Relaxed surfaces of Y2Ir5MnB2 (P4/mbm)

Miller indices refer to the conventional cell with roughly a = 9.6 Å, c = 3.1 Å. A slab's termination, or an adsorbate's site, needn't be the most stable one. Unless it was free, the lattice is the bulk crystal's, which may come from another functional.

A (201) slab (16 B, 40 Ir, 8 Mn and 16 Y atoms), relaxed in r2SCAN:
80
Lattice="9.5932 0 0 0 11.4648 0 0 0 25.8061" pbc="T T F"
Mn 0.013 0.318 7.912
Ir 0.503 2.915 8.238
Ir 4.277 8.571 8.248
Y 7.778 4.329 8.286
Y 6.578 10.06 8.302
B 1.079 4.889 8.428
B 3.78 10.56 8.447
Ir 7.498 1.51 8.894
Ir 6.868 7.249 8.91
Y 3.164 3.11 8.997
Y 1.635 8.817 9.031
Ir 4.883 0.843 9.11
Ir 9.5 6.57 9.084
Ir 2.184 0.232 9.33
Ir 2.631 6.021 9.392
B 5.948 2.784 9.57
B 8.396 8.453 9.647
Ir 5.467 4.837 10.112
Ir 8.907 10.51 10.084
Mn 9.59 1.706 10.41
Mn 4.785 7.421 10.422
Ir 0.642 4.318 10.533
Ir 4.159 10.046 10.546
B 3.648 0.777 10.885
B 1.172 6.501 10.868
Ir 7.475 3.158 11.249
Y 7.893 5.982 11.246
Y 6.51 0.242 11.257
Ir 6.907 8.885 11.3
Ir 4.8 2.608 11.547
Ir 0.001 8.333 11.574
Ir 2.141 2.051 11.882
Y 3.119 4.856 11.906
Ir 2.661 7.805 11.921
Y 1.682 10.58 11.915
B 5.948 4.429 12.239
B 8.442 10.127 12.287
Ir 8.922 0.78 12.801
Ir 5.48 6.54 12.814
Mn 9.585 3.435 12.89
Mn 4.789 9.172 12.918
Ir 4.126 0.363 13.007
Ir 0.683 6.067 12.994
B 3.645 2.48 13.521
B 1.152 8.179 13.57
Y 6.479 2.027 13.894
Ir 7.457 4.802 13.887
Y 7.916 7.751 13.902
Ir 6.939 10.556 13.927
Ir 4.797 4.274 14.233
Ir 0.004 10 14.261
Ir 2.11 3.722 14.509
Y 1.713 0.901 14.551
Y 3.097 6.626 14.562
Ir 2.679 9.45 14.559
B 8.445 0.365 14.923
B 5.968 6.106 14.94
Ir 8.955 2.561 15.262
Ir 5.439 8.289 15.275
Mn 9.581 5.186 15.386
Mn 4.794 10.902 15.398
Ir 4.109 2.098 15.724
Ir 0.672 7.77 15.697
B 3.599 4.155 16.161
B 1.153 9.824 16.238
Ir 7.427 6.585 16.416
Ir 6.981 0.909 16.48
Ir 0.087 0.3 16.699
Ir 4.704 6.037 16.724
Y 6.43 3.789 16.778
Y 7.964 9.496 16.812
Ir 2.071 5.361 16.897
Ir 2.702 11.1 16.914
B 8.576 2.047 17.362
B 5.876 7.719 17.38
Y 1.78 2.55 17.506
Y 2.986 8.28 17.521
Ir 9.072 4.036 17.559
Ir 5.305 9.696 17.569
Mn 4.808 0.826 17.897

A (201) slab (16 B, 40 Ir, 8 Mn and 16 Y atoms), relaxed in r2SCAN with the first 32 atoms held:
80
Lattice="9.5932 0 0 0 11.4648 0 0 0 25.6559" pbc="T T F"
B 3.625 2.457 10.918
B 1.171 8.19 10.918
Y 6.498 2.014 11.208
Ir 7.469 4.847 11.23
Y 7.892 7.747 11.208
Ir 6.921 10.58 11.23
Ir 4.797 4.297 11.59
Ir 0 10.029 11.59
Ir 2.124 3.747 11.95
Ir 2.673 9.479 11.95
Y 1.701 0.848 11.971
Y 3.095 6.58 11.971
B 8.422 0.404 12.262
B 5.968 6.137 12.262
Ir 8.936 2.52 12.753
Ir 5.454 8.252 12.753
Mn 0 5.156 12.903
Mn 4.797 10.889 12.903
Ir 4.139 2.061 13.053
Ir 0.658 7.793 13.053
B 3.625 4.176 13.545
B 1.171 9.909 13.545
Y 6.498 3.733 13.835
Y 7.892 9.465 13.835
Ir 6.921 0.834 13.856
Ir 7.469 6.566 13.856
Ir 0 0.283 14.216
Ir 4.797 6.016 14.216
Y 1.701 2.566 14.598
Ir 2.124 5.466 14.576
Y 3.095 8.299 14.598
Ir 2.673 11.198 14.576
Mn 0.023 2.03 7.905
Mn 4.774 7.763 7.905
Ir 0.486 4.628 8.229
Ir 4.31 10.36 8.229
Y 6.611 0.328 8.264
Y 7.779 6.06 8.264
B 3.732 0.867 8.421
B 1.064 6.6 8.421
Ir 7.498 3.221 8.855
Ir 6.892 8.953 8.855
Ir 4.856 2.567 9.1
Y 3.12 4.798 9.052
Ir 9.534 8.3 9.1
Y 1.677 10.531 9.052
Ir 2.156 1.956 9.364
Ir 2.64 7.688 9.364
B 5.954 4.467 9.586
B 8.436 10.199 9.586
Ir 8.937 0.765 10.094
Ir 5.453 6.497 10.094
Mn 0.001 3.433 10.395
Mn 4.795 9.166 10.395
Ir 4.152 0.312 10.542
Ir 0.645 6.045 10.542
B 8.427 2.103 14.916
B 5.963 7.835 14.916
Ir 8.977 4.293 15.267
Ir 5.413 10.025 15.267
Mn 4.812 1.182 15.442
Mn 9.578 6.914 15.441
Ir 4.146 3.781 15.668
Ir 0.65 9.513 15.668
B 1.163 0.109 16.204
B 3.634 5.841 16.204
Ir 6.97 2.616 16.377
Ir 7.42 8.348 16.377
Ir 0.073 2.026 16.723
Y 6.436 5.5 16.739
Ir 4.724 7.758 16.722
Y 7.954 11.233 16.739
Ir 2.709 1.321 16.944
Ir 2.088 7.054 16.944
B 8.544 3.748 17.356
B 5.845 9.481 17.356
Y 1.814 4.254 17.493
Y 2.983 9.987 17.493
Ir 9.086 5.705 17.593
Ir 5.304 11.438 17.592

A (311) slab (20 B, 50 Ir, 10 Mn and 20 Y atoms, net moment 1.4 μB), relaxed in r2SCAN:
100
Lattice="10.0937 0 0 -2.9285 13.1199 0 0 0 26.1383" pbc="T T F"
Y -0.042 7.819 8.122
Ir 3.079 12.54 8.093
Y 4.718 9.881 8.174
B 1.488 4.117 8.306
Ir 2.394 2.247 8.582
Y -0.341 2.029 8.668
Ir -0.462 4.996 8.702
Mn 7.099 6.174 8.728
B 7.173 11.109 8.749
B 6.966 1.206 8.801
Y 4.308 4.185 8.782
Ir 2.056 6.167 8.826
Ir 7.265 8.993 8.836
Ir 5.612 12.601 8.834
Mn 0.568 12.747 8.838
Ir 7.128 3.387 9.014
Ir 4.573 7.23 9.132
B 2.705 8.292 9.13
Ir 1.961 10.3 9.225
Ir -1.913 12.745 9.785
Ir 5.106 1.513 9.868
B 0.504 6.024 10.307
Y -0.849 10.161 10.264
Ir 1.51 3.951 10.482
Ir -1.421 7.138 10.691
Y 3.667 12.002 10.702
B 9.23 -0.001 10.844
B 6.028 3.248 10.848
Ir 1.125 8.193 10.823
Ir 6.337 10.818 10.79
Ir 7.667 1.571 10.925
Mn 2.605 1.556 10.982
Mn 6.172 8.125 10.955
Ir 6.035 5.427 11.073
Ir 3.703 9.155 11.105
Y 8.814 4.152 11.206
Y 3.22 6.155 11.342
B 1.773 10.258 11.425
Ir 0.814 12.303 11.48
Ir 0.105 1.683 11.933
Ir 4.152 3.499 11.948
B -0.465 8.081 12.439
Ir 0.499 6.062 12.51
Y -1.914 12.095 12.612
Y 5.567 0.992 12.791
Ir 7.74 9.162 12.834
Ir 5.399 12.903 12.892
B 8.285 2.013 13.073
Mn 1.63 3.616 13.069
Ir 6.677 3.616 13.069
B 5.069 5.218 13.065
Ir 0.166 10.176 13.069
Mn 5.213 10.176 13.069
Ir 5.027 7.448 13.246
Y 7.788 6.239 13.348
Ir 2.686 11.189 13.304
Y 2.247 8.256 13.526
Ir 2.761 1.169 13.628
B 0.797 12.27 13.699
Ir 9.202 3.732 14.191
Ir 3.156 5.548 14.205
Ir -0.482 8.048 14.658
B -1.441 10.093 14.714
Y 0.041 1.076 14.796
Y 4.54 3.08 14.932
Ir 6.723 11.196 15.034
Ir 7.319 1.804 15.065
Mn 0.656 5.675 15.157
Ir 5.688 5.66 15.214
Mn 4.254 12.226 15.183
B 7.326 3.983 15.29
B 4.125 7.232 15.295
Ir 4.089 9.533 15.348
Ir -0.792 12.159 15.315
Ir 4.682 0.094 15.447
Y 6.759 8.349 15.436
Ir 1.751 3.28 15.656
B 2.757 1.207 15.831
Y 1.181 10.19 15.874
Ir 8.248 5.718 16.271
Ir 2.245 7.606 16.353
Ir -1.628 10.051 16.914
Ir 8.782 0.001 17.007
B -2.373 12.059 17.008
Ir 6.226 3.844 17.124
Ir 1.205 1.064 17.313
B 6.388 6.025 17.337
Mn -0.236 7.604 17.3
Ir 4.814 7.75 17.305
Ir 3.161 11.358 17.303
Mn 6.256 1.058 17.411
Ir 3.723 2.236 17.437
Y 9.046 3.046 17.356
B 3.253 9.242 17.389
Y 3.601 5.202 17.471
Ir 0.867 4.985 17.556
B 1.773 3.114 17.833
Ir 7.347 7.811 18.045
Y 5.707 10.47 17.964
Y 0.374 12.532 18.016

A (101) slab (16 B, 40 Ir, 8 Mn and 16 Y atoms), relaxed in r2SCAN:
80
Lattice="9.5932 0 0 0 10.0937 0 0 0 27.0626" pbc="T T F"
Y 3.08 2.654 7.735
Ir 4.208 8.038 8.106
B 6.022 2.396 8.298
Mn 9.572 1.179 8.482
Ir 9.592 6.063 8.542
Ir 6.87 6.71 8.473
Y 6.524 9.476 8.52
Ir 2.784 5.423 8.753
B 3.701 9.91 8.759
Y 1.595 8.229 8.902
Ir 5.315 4.059 9.14
Ir 0.811 3.48 9.197
B 8.438 7.663 9.402
Ir 4.759 1.418 9.714
Ir 7.444 2.025 9.665
Ir 2.133 0.824 9.902
Mn 4.791 6.519 9.997
Y 7.923 4.758 10.189
B 1.228 5.455 10.152
Ir 8.886 9.549 10.355
Ir 4.115 9.017 10.7
Y 3.062 3.527 10.838
B 5.936 3.085 11.022
Ir 6.905 7.655 11.1
Mn 0.04 1.978 11.317
Ir 0.001 7.047 11.269
Ir 2.668 6.432 11.555
B 3.608 0.841 11.687
Y 6.458 0.312 11.782
Ir 5.458 4.972 12
Ir 0.661 4.5 12.14
Y 1.661 9.137 12.178
B 8.423 8.632 12.358
Ir 7.474 3.03 12.575
Ir 4.793 2.42 12.827
Mn 4.808 7.491 12.815
Ir 2.131 1.814 13.036
B 1.173 6.396 13.113
Y 7.895 5.855 13.247
Ir 8.906 0.435 13.432
Ir 4.11 9.98 13.632
Y 3.098 4.56 13.816
B 5.97 4.019 13.95
Ir 6.928 8.601 14.028
Mn 0.011 2.924 14.249
Ir 9.589 7.995 14.237
Ir 2.677 7.385 14.489
B 3.627 1.783 14.705
Y 6.458 1.278 14.885
Ir 5.458 5.915 14.924
Ir 0.661 5.443 15.063
Y 1.662 0.009 15.282
B 8.405 9.574 15.376
Ir 7.464 3.983 15.508
Mn 4.836 8.437 15.746
Ir 4.798 3.368 15.794
Ir 2.109 2.76 15.963
B 1.14 7.329 16.042
Y 7.859 6.889 16.226
Ir 8.912 1.398 16.363
Ir 4.089 0.866 16.709
B 6.025 4.96 16.911
Y 3.127 5.657 16.874
Mn 9.588 3.896 17.066
Ir 6.93 9.591 17.161
Ir 2.648 8.39 17.399
Ir 9.556 8.997 17.352
B 3.642 2.752 17.661
Ir 0.519 6.356 17.924
Ir 5.607 6.935 17.866
Y 6.391 2.186 18.162
B 8.498 0.505 18.305
Ir 7.581 4.992 18.31
Y 1.728 0.94 18.544
Ir 4.796 4.352 18.522
Ir 2.074 3.706 18.59
Mn 4.775 9.236 18.582
B 1.226 8.019 18.766
Ir 9.004 2.378 18.957
Y 7.876 7.759 19.329

A (111) slab (16 B, 40 Ir, 8 Mn and 16 Y atoms), relaxed in r2SCAN with the first 30 atoms held:
80
Lattice="10.0937 0 0 0.9762 10.0464 0 0 0 26.5106" pbc="T T F"
Y 6.525 1.341 11.327
Ir 1.076 2.377 11.511
Ir 8.004 5.864 11.511
B 2.469 6.821 11.641
Ir 3.72 0.719 11.902
Ir 6.611 8.656 11.902
B 9.255 1.582 12.337
B 7.028 4.035 12.337
Y 5.2 6.05 12.337
Y 1.966 9.613 12.337
Ir 2.469 4.897 12.773
Ir 10.648 7.007 12.773
B 4.696 8.842 13.033
Ir 5.113 3.24 13.163
Ir 9.255 9.799 13.163
Y 9.758 4.276 13.347
Mn 2.606 2.365 13.761
Ir 7.653 2.365 13.761
Ir 3.095 7.389 13.761
Mn 8.141 7.389 13.761
Y 5.548 0.455 14.175
Ir 10.193 1.491 14.36
Ir 7.028 4.978 14.36
B 1.493 5.935 14.49
Ir 5.635 7.77 14.75
Ir 3.72 9.88 14.75
B 8.279 0.696 15.186
B 6.052 3.149 15.186
Y 4.223 5.164 15.186
Y 0.99 8.727 15.186
Y 1.6 6.034 7.577
Y 7.531 2.254 8.335
Mn 4.399 3.968 8.265
Ir 9.632 4.162 8.263
Mn 9.909 9.018 8.264
Ir 4.973 9.092 8.443
Ir 1.993 3.35 8.908
Ir 9.062 6.684 8.909
B 3.465 7.725 8.877
Y 6.24 6.82 9.15
Y 1.859 0.527 9.151
Ir 4.735 1.614 9.192
Ir 7.599 9.579 9.193
B 10.175 2.485 9.472
B 8.016 4.863 9.472
Ir 3.435 5.803 9.871
Ir 1.549 7.882 9.871
Ir 9.265 0.656 10.271
Ir 6.108 4.134 10.271
B 5.672 9.729 10.262
Y 0.656 5.175 10.565
Ir 8.582 3.208 10.95
Mn 3.587 3.241 10.963
Ir 4.051 8.257 10.958
Mn 9.107 8.28 10.963
Ir 1.526 4.043 15.58
Ir 9.707 6.151 15.581
B 3.805 8.033 15.847
Ir 4.105 2.35 15.908
Ir 8.273 8.881 15.908
Y 8.704 3.321 16.391
Mn 1.593 1.544 16.471
Mn 7.225 6.459 16.473
Ir 2.139 6.521 16.622
Ir 6.631 1.437 16.708
Ir 9.242 0.501 17.105
Ir 5.948 4.126 17.104
B 0.665 5.181 17.384
Ir 4.779 6.866 17.42
Ir 2.738 9.118 17.42
Y 5.598 9.657 17.477
B 5.048 2.378 17.895
B 8.394 9.819 17.895
Ir 0.741 3.296 18.169
Ir 8.893 5.444 18.17
Ir 3.174 1.746 18.41
Y 3.253 4.474 18.371
B 3.109 7.404 18.39
Y 10.306 7.829 18.373
Ir 7.587 8.014 18.41
